Relaxed structures from a DFT study of a vacancy of Al next to a vacancy of O in Al2O3 (R-3c)

They can include metastable forms and reference structures, such as a clean host or a free molecule. Learned potentials proposed many of the starting structures, and made any amorphous part.

A periodic cell (Al75O113, charge -1), relaxed in r2SCAN:
188
Lattice="4.7594 10.9914 -4.332 7.1392 -9.6175 -4.332 -11.8986 -1.3739 -4.332" pbc="T T T"
O -0.739 -1.478 -11.913
O 1.66 0.116 -11.914
O -0.911 1.373 -11.909
Al 0.009 -0.007 -11.058
Al 0 -2.743 -10.607
Al -2.378 1.372 -10.571
Al 2.385 1.35 -10.57
O 0.817 -4.139 -9.85
O 3.156 -2.794 -9.879
O -1.71 -5.387 -9.768
O 0.722 -1.258 -9.751
O 5.504 -1.25 -9.768
O -4.044 1.262 -9.759
O 0.73 1.274 -9.751
O 5.492 1.276 -9.756
O -1.649 2.861 -9.751
O 3.118 2.876 -9.765
O -3.839 4.121 -9.768
O -1.649 5.387 -9.756
O -3.846 -4.118 -9.745
O -1.663 -2.864 -9.745
O -4.035 -1.266 -9.748
O -1.457 0.005 -9.744
O 3.306 -0.008 -9.745
O 0.917 4.118 -9.746
Al -0.07 -5.423 -9.07
Al -4.754 -5.496 -8.899
Al 2.382 -1.562 -8.89
Al -2.376 -1.366 -8.909
Al 7.127 -1.388 -8.899
Al -0.011 2.743 -8.893
Al 4.76 2.744 -8.913
Al -4.765 2.763 -8.906
Al -2.391 6.864 -8.904
Al -4.753 -8.242 -8.424
Al -2.387 -4.11 -8.436
Al -4.762 0.001 -8.425
Al 0.039 -0.012 -8.411
Al 4.728 -0.013 -8.433
Al 9.52 -0.007 -8.42
Al -2.398 4.131 -8.406
Al 2.356 4.124 -8.406
Al -4.762 8.222 -8.407
O -0.908 -9.595 -7.581
O -3.094 -8.35 -7.586
O -5.471 -6.761 -7.569
O -0.631 -6.692 -7.569
O -3.275 -5.494 -7.577
O -0.64 -4.282 -7.598
O -5.476 -4.232 -7.571
O -3.1 -2.648 -7.576
O 6.416 -2.631 -7.578
O -5.679 -1.369 -7.578
O -0.933 -1.376 -7.582
O 3.849 -1.37 -7.582
O 8.588 -1.367 -7.582
O -3.111 -0.118 -7.587
O 6.4 -0.103 -7.589
O 1.649 -0.048 -7.561
O -5.502 1.477 -7.579
O -0.727 1.483 -7.579
O 4.033 1.503 -7.588
O 8.796 1.482 -7.572
O -3.298 2.712 -7.631
O 1.455 2.762 -7.576
O 6.216 2.759 -7.596
O -5.492 3.996 -7.601
O -0.734 4.01 -7.582
O 4.037 4.025 -7.612
O 8.801 4.012 -7.578
O -7.916 5.61 -7.628
O -3.103 5.611 -7.602
O 1.642 5.615 -7.572
O -5.701 6.866 -7.597
O -0.911 6.874 -7.588
O -3.082 8.163 -7.641
O 4.157 -4.279 -7.526
O 1.622 -2.512 -7.533
Al 4.716 -2.78 -6.786
Al 0.061 -2.741 -6.788
Al 9.495 -2.744 -6.765
Al -7.129 -6.863 -6.73
Al -2.394 -6.884 -6.739
Al -4.758 -2.746 -6.739
Al -7.144 1.372 -6.742
Al -2.38 1.377 -6.748
Al 2.373 1.385 -6.739
Al 7.137 1.366 -6.742
Al -0.015 5.496 -6.727
Al 4.755 5.503 -6.735
Al -2.397 9.611 -6.741
Al 2.531 -7.035 -6.601
Al -4.761 5.491 -6.534
Al 2.378 -9.682 -6.254
Al 4.808 -5.456 -6.29
Al -7.138 -1.374 -6.256
Al -2.359 -1.381 -6.262
Al 2.356 -1.372 -6.288
Al 7.115 -1.38 -6.258
Al -9.541 2.735 -6.275
Al -4.75 2.747 -6.284
Al 4.755 2.746 -6.26
Al -2.383 6.871 -6.279
Al 7.141 6.873 -6.265
Al -4.762 -5.492 -6.249
Al -0.128 -5.484 -6.161
Al -0.029 2.754 -6.234
Al 2.372 6.869 -6.244
O 0.946 -6.835 -5.486
O 0.751 -4.058 -5.461
O -4.028 4.148 -5.502
O 3.12 -8.2 -5.36
O 5.679 -6.875 -5.408
O -1.709 -5.603 -5.393
O 3.102 -5.642 -5.446
O 7.876 -5.614 -5.399
O -8.791 -4.008 -5.435
O -4.031 -4.01 -5.411
O 5.512 -4.011 -5.37
O -1.448 -2.774 -5.428
O -6.209 -2.745 -5.422
O 3.308 -2.744 -5.409
O -8.788 -1.476 -5.424
O -4.019 -1.49 -5.417
O 0.717 -1.484 -5.374
O 5.487 -1.481 -5.409
O -6.403 0.128 -5.408
O -1.646 0.107 -5.416
O 3.105 0.119 -5.411
O -8.585 1.395 -5.402
O -3.84 1.352 -5.434
O 0.915 1.391 -5.395
O 5.677 1.375 -5.421
O -1.674 2.646 -5.406
O 3.111 2.647 -5.418
O -6.393 2.673 -5.369
O 0.73 4.231 -5.419
O 5.484 4.229 -5.432
O -1.453 5.5 -5.42
O 3.3 5.489 -5.429
O 0.73 6.758 -5.412
O 5.485 6.755 -5.435
O 3.112 8.357 -5.424
O 0.928 9.6 -5.412
Al 2.396 -4.119 -4.607
Al -9.504 -0.003 -4.568
Al -4.739 -0.001 -4.585
Al 0.001 0.004 -4.568
Al 4.754 -0.007 -4.58
Al 2.373 4.129 -4.58
Al -2.538 4.222 -4.565
Al 4.769 8.239 -4.571
Al 4.793 -8.255 -4.548
Al -2.402 -4.097 -4.548
Al -4.771 -2.746 -4.094
Al 0 -2.733 -4.102
Al 4.768 -2.749 -4.111
Al -7.114 1.398 -4.086
Al -2.368 1.395 -4.118
Al 2.381 1.368 -4.095
Al -0.037 5.469 -4.084
Al 4.773 5.507 -4.083
Al 2.395 -6.856 -4.033
O 1.645 -5.385 -3.262
O -0.921 -4.12 -3.265
O 3.838 -4.134 -3.264
O -3.113 -2.851 -3.25
O 1.648 -2.868 -3.263
O -5.487 -1.248 -3.255
O 1.638 5.377 -3.259
O -0.734 -1.266 -3.243
O 4.036 -1.262 -3.249
O -3.298 0.003 -3.246
O 1.459 0.001 -3.242
O -5.463 1.293 -3.237
O -0.731 1.25 -3.243
O 4.032 1.266 -3.246
O -3.13 2.831 -3.24
O 1.666 2.85 -3.24
O -0.869 4.079 -3.233
O 3.841 4.129 -3.241
Al -2.37 -1.373 -2.405
Al 2.383 -1.377 -2.41
Al 0.004 2.73 -2.407
Al 0.006 -0.005 -1.922
O 0.923 -1.375 -1.089
O -1.646 -0.115 -1.078
O 0.736 1.483 -1.079

A periodic cell (Al75O113, charge +1, net moment 2 μB), relaxed in HSEsol:
188
Lattice="4.73 10.9236 -4.3021 7.0951 -9.5581 -4.3021 -11.8251 -1.3654 -4.3021" pbc="T T T"
O -0.725 -1.48 -11.81
O 1.643 0.113 -11.811
O -0.917 1.367 -11.81
Al -0.002 -0.002 -11
Al -0.005 -2.732 -10.521
Al -2.374 1.364 -10.527
Al 2.369 1.362 -10.523
O -1.639 -5.355 -9.685
O -3.813 -4.102 -9.684
O 0.918 -4.098 -9.678
O 3.091 -2.85 -9.684
O -1.64 -2.839 -9.666
O -4.017 -1.252 -9.686
O 5.455 -1.259 -9.681
O 0.72 -1.247 -9.655
O -1.445 0.013 -9.656
O 3.274 0.001 -9.657
O -4.017 1.253 -9.68
O 0.73 1.251 -9.652
O 5.458 1.253 -9.688
O -1.649 2.836 -9.67
O -3.823 4.096 -9.686
O 0.926 4.09 -9.666
O -1.651 5.353 -9.692
O 3.082 2.833 -9.649
Al -2.379 -1.36 -8.861
Al 2.368 -1.387 -8.867
Al -4.74 2.731 -8.85
Al -0.006 2.731 -8.901
Al 4.75 2.735 -8.855
Al -4.73 -5.471 -8.845
Al 0.001 -5.466 -8.85
Al 7.106 -1.367 -8.842
Al -2.373 6.835 -8.848
Al -4.726 -8.208 -8.368
Al -2.375 -4.107 -8.38
Al 2.364 -4.102 -8.369
Al -4.736 -0.002 -8.371
Al -0.006 0.003 -8.355
Al 4.759 -0.017 -8.395
Al 9.47 0.006 -8.367
Al -2.394 4.121 -8.4
Al 2.366 4.097 -8.357
Al -4.743 8.199 -8.37
O 1.64 -2.607 -7.553
O -3.094 -0.116 -7.552
O -0.735 4.043 -7.584
O -0.918 -9.555 -7.514
O -3.087 -8.305 -7.514
O -5.444 -6.719 -7.519
O -0.723 -6.722 -7.527
O -3.28 -5.466 -7.525
O 1.441 -5.456 -7.524
O -5.453 -4.213 -7.534
O -0.734 -4.222 -7.536
O 4 -4.2 -7.529
O -3.096 -2.628 -7.538
O 6.368 -2.616 -7.532
O -5.635 -1.373 -7.53
O 3.808 -1.35 -7.527
O 8.539 -1.367 -7.522
O -0.918 -1.345 -7.483
O 6.373 -0.113 -7.532
O -5.438 1.48 -7.52
O -0.71 1.482 -7.454
O 4.064 1.469 -7.548
O 8.738 1.477 -7.52
O -3.281 2.747 -7.535
O 1.415 2.694 -7.458
O 6.181 2.738 -7.527
O -5.459 3.982 -7.53
O 3.993 3.962 -7.505
O 8.736 3.985 -7.521
O -7.821 5.567 -7.518
O -3.096 5.576 -7.534
O 1.635 5.56 -7.523
O -5.652 6.83 -7.521
O -0.928 6.841 -7.533
O -3.095 8.08 -7.521
O 1.599 -0.077 -7.434
Al 2.493 1.364 -6.785
Al -7.098 -6.823 -6.712
Al -2.363 -6.83 -6.693
Al 2.37 -6.823 -6.69
Al -0.025 -2.761 -6.732
Al -4.743 -2.746 -6.694
Al 4.738 -2.738 -6.691
Al 9.457 -2.736 -6.703
Al -7.069 1.376 -6.669
Al -2.4 1.381 -6.729
Al 7.098 1.364 -6.702
Al -4.737 5.465 -6.7
Al -0.001 5.525 -6.697
Al 4.725 5.462 -6.689
Al -2.36 9.557 -6.707
Al -0.138 2.906 -6.339
Al 2.375 -9.555 -6.208
Al -4.731 -5.464 -6.217
Al -0.005 -5.468 -6.223
Al 4.728 -5.46 -6.199
Al -7.078 -1.367 -6.189
Al -2.401 -1.436 -6.241
Al 2.415 -1.366 -6.238
Al 7.097 -1.367 -6.219
Al -9.456 2.726 -6.211
Al -4.727 2.745 -6.222
Al 4.743 2.736 -6.21
Al -2.373 6.828 -6.221
Al 2.373 6.826 -6.202
Al 7.082 6.835 -6.211
O 3.087 -8.071 -5.372
O 0.913 -6.814 -5.374
O -1.635 -5.579 -5.37
O 3.08 -5.561 -5.374
O 7.829 -5.57 -5.383
O -8.734 -3.988 -5.377
O -4.005 -3.993 -5.378
O 5.454 -3.977 -5.375
O 0.734 -3.944 -5.38
O -6.172 -2.738 -5.378
O -1.453 -2.738 -5.383
O 3.291 -2.724 -5.38
O 0.811 -1.684 -5.385
O -4.015 -1.489 -5.38
O 5.447 -1.469 -5.388
O -6.352 0.116 -5.364
O -1.868 0.121 -5.385
O 3.009 0.15 -5.367
O -3.779 1.341 -5.376
O -8.537 1.359 -5.382
O 5.627 1.364 -5.375
O 2.985 2.543 -5.384
O -6.358 2.618 -5.375
O -1.626 2.624 -5.384
O -4.003 4.202 -5.377
O 0.701 4.181 -5.385
O 5.438 4.197 -5.368
O 3.27 5.435 -5.375
O -1.449 5.457 -5.388
O 0.721 6.701 -5.373
O 5.441 6.707 -5.373
O 0.909 9.554 -5.372
O 5.639 -6.797 -5.338
O -8.7 -1.478 -5.342
O 3.068 8.278 -5.335
Al 4.747 -8.203 -4.555
Al -9.476 -0.01 -4.55
Al 4.731 8.214 -4.555
Al -2.364 -4.097 -4.532
Al 2.363 -4.082 -4.524
Al -4.715 -0.006 -4.519
Al 4.743 -0.012 -4.527
Al -2.369 4.099 -4.521
Al 2.345 4.072 -4.541
Al 2.377 -6.82 -4.06
Al -4.726 -2.73 -4.063
Al 4.732 -2.731 -4.059
Al -7.092 1.354 -4.051
Al -0.012 5.461 -4.053
Al 4.714 5.464 -4.058
Al -0.052 -2.662 -3.986
Al -2.282 1.363 -3.979
Al 2.444 1.302 -3.897
O 1.625 2.806 -3.269
O 1.632 -5.352 -3.226
O -0.927 -4.11 -3.223
O 3.809 -4.093 -3.23
O -3.102 -2.86 -3.215
O 1.636 -2.848 -3.217
O -5.451 -1.254 -3.228
O 4.017 -1.248 -3.23
O -3.288 0.004 -3.214
O 1.536 0.007 -3.165
O -5.449 1.261 -3.223
O -0.735 1.335 -3.169
O 4.073 1.256 -3.205
O -3.089 2.852 -3.225
O -0.924 4.113 -3.216
O 3.807 4.071 -3.235
O 1.637 5.33 -3.233
O -0.78 -1.312 -3.146
Al -2.368 -1.369 -2.367
Al 2.363 -1.363 -2.374
Al -0.008 2.731 -2.368
Al -0.001 0.005 -2.112
O 0.926 -1.359 -1.074
O -1.644 -0.116 -1.069
O 0.723 1.484 -1.069

A periodic cell (Al75O113, net moment 1 μB), relaxed in HSEsol:
188
Lattice="4.73 10.9236 -4.3021 7.0951 -9.5581 -4.3021 -11.8251 -1.3654 -4.3021" pbc="T T T"
O -0.731 -1.471 -11.831
O 1.653 0.119 -11.833
O -0.906 1.366 -11.825
Al 0.01 -0.005 -10.996
Al -0.001 -2.731 -10.535
Al -2.364 1.365 -10.499
Al 2.368 1.365 -10.517
O 3.133 -2.766 -9.795
O -1.705 -5.351 -9.7
O -3.825 -4.09 -9.677
O 0.823 -4.102 -9.749
O -1.654 -2.847 -9.676
O -4.015 -1.257 -9.678
O 0.726 -1.248 -9.686
O 5.465 -1.236 -9.693
O -1.446 -0.002 -9.675
O 3.289 0.016 -9.683
O -4.018 1.253 -9.69
O 0.73 1.257 -9.678
O 5.458 1.266 -9.685
O -1.639 2.843 -9.684
O 3.101 2.865 -9.702
O -3.814 4.096 -9.7
O 0.914 4.09 -9.678
O -1.641 5.352 -9.686
Al -0.075 -5.397 -9.009
Al 2.419 -1.443 -8.916
Al 4.731 2.729 -8.851
Al -4.728 -5.462 -8.838
Al -2.373 -1.365 -8.85
Al 7.089 -1.381 -8.839
Al -4.735 2.747 -8.842
Al -0.013 2.726 -8.836
Al -2.375 6.822 -8.841
Al -4.726 -8.188 -8.369
Al -2.38 -4.085 -8.381
Al -4.731 0.008 -8.366
Al 0.002 -0.014 -8.378
Al 4.725 -0.006 -8.369
Al 9.462 -0.006 -8.361
Al 2.342 4.092 -8.35
Al -4.731 8.172 -8.351
Al -2.383 4.107 -8.347
O -3.278 2.697 -7.578
O 4.011 3.994 -7.558
O -7.86 5.577 -7.566
O -3.064 8.115 -7.581
O -0.905 -9.531 -7.529
O -3.075 -8.296 -7.535
O -5.439 -6.716 -7.519
O -0.622 -6.64 -7.523
O -3.26 -5.458 -7.526
O -5.443 -4.207 -7.52
O -0.643 -4.247 -7.538
O 4.1 -4.241 -7.474
O -3.081 -2.628 -7.519
O 6.378 -2.613 -7.529
O 1.558 -2.424 -7.516
O -5.644 -1.36 -7.525
O -0.925 -1.375 -7.526
O 3.808 -1.36 -7.529
O 8.534 -1.358 -7.529
O -3.088 -0.118 -7.533
O 1.627 -0.148 -7.521
O 6.366 -0.103 -7.532
O -5.465 1.473 -7.526
O -0.719 1.466 -7.528
O 3.998 1.483 -7.535
O 8.745 1.473 -7.516
O 1.448 2.719 -7.531
O 6.17 2.738 -7.542
O -5.457 3.977 -7.543
O -0.724 3.978 -7.53
O 8.746 3.985 -7.524
O -3.085 5.581 -7.543
O 1.635 5.576 -7.519
O -5.663 6.822 -7.538
O -0.907 6.832 -7.533
Al -7.085 -6.822 -6.682
Al -2.381 -6.834 -6.695
Al 4.708 -2.763 -6.738
Al -4.733 -2.731 -6.689
Al -0.046 -2.732 -6.665
Al 9.435 -2.728 -6.718
Al -7.097 1.37 -6.693
Al -2.366 1.374 -6.698
Al 2.361 1.373 -6.683
Al 7.097 1.361 -6.691
Al -0.014 5.46 -6.682
Al 4.725 5.464 -6.684
Al -2.373 9.559 -6.701
Al 2.514 -6.995 -6.556
Al -4.73 5.458 -6.491
Al 2.366 -9.62 -6.208
Al -4.734 -5.46 -6.206
Al 4.766 -5.424 -6.244
Al -7.093 -1.361 -6.208
Al -2.373 -1.355 -6.217
Al 7.074 -1.369 -6.215
Al 2.4 -1.34 -6.172
Al -9.486 2.719 -6.235
Al -4.718 2.733 -6.239
Al -0.029 2.735 -6.195
Al 4.727 2.731 -6.214
Al -2.364 6.829 -6.235
Al 2.357 6.827 -6.197
Al 7.098 6.83 -6.213
Al -0.127 -5.462 -6.12
O 0.762 -4.021 -5.464
O -4.001 4.128 -5.46
O 0.942 -6.793 -5.447
O 5.642 -6.831 -5.372
O -1.699 -5.566 -5.357
O 3.078 -5.609 -5.407
O 7.82 -5.578 -5.367
O -8.737 -3.98 -5.396
O -4.008 -3.983 -5.373
O -6.172 -2.728 -5.383
O -1.445 -2.748 -5.381
O 3.273 -2.734 -5.385
O -8.735 -1.468 -5.388
O -4.002 -1.481 -5.375
O 0.723 -1.49 -5.353
O 5.443 -1.473 -5.378
O -6.365 0.13 -5.369
O -1.636 0.105 -5.379
O 3.096 0.13 -5.369
O -3.813 1.345 -5.395
O -8.532 1.39 -5.366
O 0.919 1.364 -5.378
O 5.643 1.368 -5.382
O -1.662 2.627 -5.37
O 3.089 2.626 -5.38
O 0.726 4.201 -5.385
O 5.451 4.206 -5.394
O -1.443 5.466 -5.381
O 3.283 5.457 -5.391
O 0.725 6.712 -5.375
O 5.45 6.714 -5.397
O 3.095 8.306 -5.387
O 0.925 9.54 -5.374
O 3.097 -8.15 -5.317
O 5.469 -3.979 -5.339
O -6.355 2.656 -5.336
Al 2.382 -4.106 -4.559
Al 4.762 -8.204 -4.516
Al -2.395 -4.08 -4.509
Al -9.446 -0.001 -4.544
Al -4.713 0.004 -4.548
Al -0.002 0.005 -4.535
Al 4.741 0 -4.534
Al 2.359 4.105 -4.548
Al -2.514 4.192 -4.531
Al 4.741 8.188 -4.538
Al -4.742 -2.729 -4.064
Al 4.743 -2.733 -4.076
Al -7.071 1.389 -4.061
Al -2.356 1.387 -4.087
Al 2.368 1.368 -4.055
Al -0.034 5.436 -4.062
Al 4.744 5.473 -4.054
Al 2.379 -6.82 -4.005
Al 0.002 -2.714 -4.04
O 1.631 -5.348 -3.246
O -0.911 -4.098 -3.248
O 3.811 -4.106 -3.243
O 1.641 -2.852 -3.243
O -3.09 -2.837 -3.226
O -0.726 -1.253 -3.223
O 4.01 -1.254 -3.233
O -5.451 -1.239 -3.23
O -3.279 0.005 -3.221
O 1.451 -0.003 -3.229
O -0.722 1.243 -3.226
O -5.431 1.283 -3.213
O 4.009 1.258 -3.221
O -3.111 2.819 -3.216
O 1.648 2.835 -3.222
O -0.884 4.063 -3.217
O 3.813 4.104 -3.22
O 1.627 5.342 -3.238
Al -2.357 -1.363 -2.385
Al 2.372 -1.366 -2.387
Al -0.005 2.72 -2.392
Al 0.006 -0.001 -1.907
O 0.92 -1.366 -1.083
O -1.636 -0.115 -1.071
O 0.73 1.478 -1.074

A periodic cell (Al75O113, charge -1), relaxed in HSEsol:
188
Lattice="4.73 10.9236 -4.3021 7.0951 -9.5581 -4.3021 -11.8251 -1.3654 -4.3021" pbc="T T T"
O -0.733 -1.47 -11.831
O 1.65 0.116 -11.832
O -0.907 1.365 -11.826
Al 0.01 -0.007 -10.981
Al 0.001 -2.728 -10.534
Al 2.371 1.343 -10.498
Al -2.363 1.364 -10.498
O 0.813 -4.116 -9.78
O 3.135 -2.774 -9.81
O -1.703 -5.353 -9.699
O -3.821 -4.092 -9.677
O -1.653 -2.848 -9.677
O -4.011 -1.256 -9.68
O 0.717 -1.248 -9.684
O 5.47 -1.24 -9.7
O -1.447 0.005 -9.676
O 3.285 -0.008 -9.677
O -4.02 1.253 -9.692
O 0.725 1.265 -9.684
O 5.457 1.267 -9.689
O -1.64 2.845 -9.683
O 3.099 2.86 -9.699
O -3.814 4.095 -9.701
O 0.913 4.092 -9.679
O -1.64 5.352 -9.688
Al -0.071 -5.393 -9.006
Al 4.732 2.729 -8.851
Al -4.725 -5.462 -8.837
Al 2.367 -1.545 -8.827
Al -2.361 -1.358 -8.846
Al 7.084 -1.379 -8.837
Al -4.736 2.745 -8.845
Al -0.011 2.726 -8.832
Al -2.375 6.821 -8.842
Al -4.724 -8.191 -8.367
Al -2.371 -4.084 -8.376
Al -4.732 0.001 -8.368
Al 0.038 -0.013 -8.355
Al 4.7 -0.012 -8.375
Al 9.461 -0.007 -8.362
Al -2.383 4.105 -8.349
Al 2.341 4.098 -8.349
Al -4.732 8.171 -8.349
O -3.278 2.693 -7.58
O 4.013 4 -7.561
O -7.867 5.577 -7.574
O -3.061 8.112 -7.589
O -0.904 -9.535 -7.527
O -3.074 -8.3 -7.534
O -5.436 -6.718 -7.517
O -0.624 -6.647 -7.519
O -3.257 -5.46 -7.525
O -0.637 -4.257 -7.543
O 4.13 -4.253 -7.474
O -5.442 -4.207 -7.519
O -3.081 -2.63 -7.523
O 6.377 -2.614 -7.526
O 1.612 -2.498 -7.481
O -5.645 -1.36 -7.526
O -0.929 -1.366 -7.53
O 3.825 -1.359 -7.527
O 8.533 -1.358 -7.528
O -3.092 -0.118 -7.534
O 1.643 -0.051 -7.513
O 6.362 -0.103 -7.537
O -5.467 1.469 -7.527
O -0.721 1.475 -7.527
O 4.009 1.496 -7.536
O 8.744 1.474 -7.519
O 1.444 2.744 -7.524
O 6.176 2.743 -7.544
O -5.456 3.972 -7.549
O -0.729 3.984 -7.53
O 8.748 3.985 -7.525
O -3.084 5.578 -7.549
O 1.633 5.582 -7.52
O -5.667 6.821 -7.544
O -0.907 6.832 -7.536
Al -7.084 -6.821 -6.683
Al -2.377 -6.841 -6.693
Al 4.688 -2.763 -6.736
Al -4.729 -2.729 -6.692
Al 0.059 -2.722 -6.738
Al 9.436 -2.727 -6.715
Al -7.099 1.366 -6.694
Al -2.365 1.368 -6.7
Al 2.359 1.376 -6.692
Al 7.094 1.359 -6.695
Al -0.014 5.462 -6.68
Al 4.726 5.469 -6.687
Al -2.382 9.552 -6.693
Al 2.515 -6.992 -6.556
Al -4.731 5.457 -6.49
Al 2.363 -9.621 -6.211
Al -4.732 -5.459 -6.207
Al 4.777 -5.424 -6.246
Al -7.094 -1.365 -6.214
Al -2.346 -1.372 -6.22
Al 2.343 -1.364 -6.244
Al 7.072 -1.37 -6.215
Al -9.483 2.717 -6.233
Al -4.719 2.73 -6.242
Al -0.028 2.737 -6.193
Al 4.726 2.73 -6.218
Al -2.368 6.829 -6.236
Al 2.358 6.827 -6.201
Al 7.097 6.83 -6.222
Al -0.128 -5.447 -6.117
O 0.943 -6.791 -5.45
O -4.001 4.122 -5.463
O 5.644 -6.833 -5.371
O -1.702 -5.569 -5.356
O 3.082 -5.609 -5.407
O 7.825 -5.581 -5.363
O -8.737 -3.982 -5.398
O -4.007 -3.984 -5.374
O 0.745 -4.03 -5.42
O -1.437 -2.757 -5.392
O -6.169 -2.728 -5.385
O 3.289 -2.726 -5.369
O -8.735 -1.468 -5.386
O -3.995 -1.483 -5.378
O 5.452 -1.473 -5.372
O -6.365 0.127 -5.37
O -1.637 0.107 -5.378
O 3.085 0.119 -5.373
O -3.815 1.343 -5.396
O -8.531 1.387 -5.364
O 0.912 1.382 -5.359
O 5.643 1.366 -5.384
O -1.665 2.629 -5.369
O 3.091 2.63 -5.381
O 0.726 4.207 -5.383
O 5.449 4.205 -5.395
O -1.442 5.466 -5.384
O 3.282 5.455 -5.391
O 0.725 6.715 -5.374
O 5.45 6.713 -5.397
O 3.092 8.306 -5.386
O 0.924 9.54 -5.375
O 3.098 -8.15 -5.32
O 5.477 -3.984 -5.334
O 0.712 -1.476 -5.338
O -6.355 2.653 -5.335
Al 2.382 -4.094 -4.572
Al -4.711 -0.001 -4.552
Al 4.763 -8.204 -4.515
Al -2.388 -4.072 -4.516
Al -9.447 -0.004 -4.536
Al 0.001 0.004 -4.536
Al 4.725 -0.006 -4.548
Al 2.359 4.103 -4.547
Al -2.516 4.193 -4.532
Al 4.74 8.188 -4.538
Al -4.741 -2.729 -4.067
Al 0.001 -2.718 -4.075
Al 4.738 -2.732 -4.082
Al -7.072 1.387 -4.059
Al -2.354 1.385 -4.089
Al 2.366 1.359 -4.067
Al -0.037 5.437 -4.058
Al 4.743 5.474 -4.055
Al 2.381 -6.813 -4.008
O 1.635 -5.35 -3.24
O -0.917 -4.095 -3.242
O 3.813 -4.108 -3.241
O 1.639 -2.852 -3.24
O -3.093 -2.834 -3.227
O -0.728 -1.257 -3.221
O 4.012 -1.253 -3.226
O -5.453 -1.239 -3.233
O -3.28 0.004 -3.222
O 1.449 0.001 -3.22
O -0.725 1.241 -3.22
O -5.429 1.283 -3.215
O 4.008 1.258 -3.224
O -3.109 2.814 -3.217
O 1.656 2.833 -3.219
O -0.868 4.053 -3.215
O 3.815 4.104 -3.218
O 1.628 5.342 -3.236
Al -2.356 -1.364 -2.388
Al 2.369 -1.369 -2.392
Al 0.004 2.713 -2.391
Al 0.006 -0.006 -1.91
O 0.919 -1.366 -1.081
O -1.636 -0.115 -1.071
O 0.731 1.475 -1.072
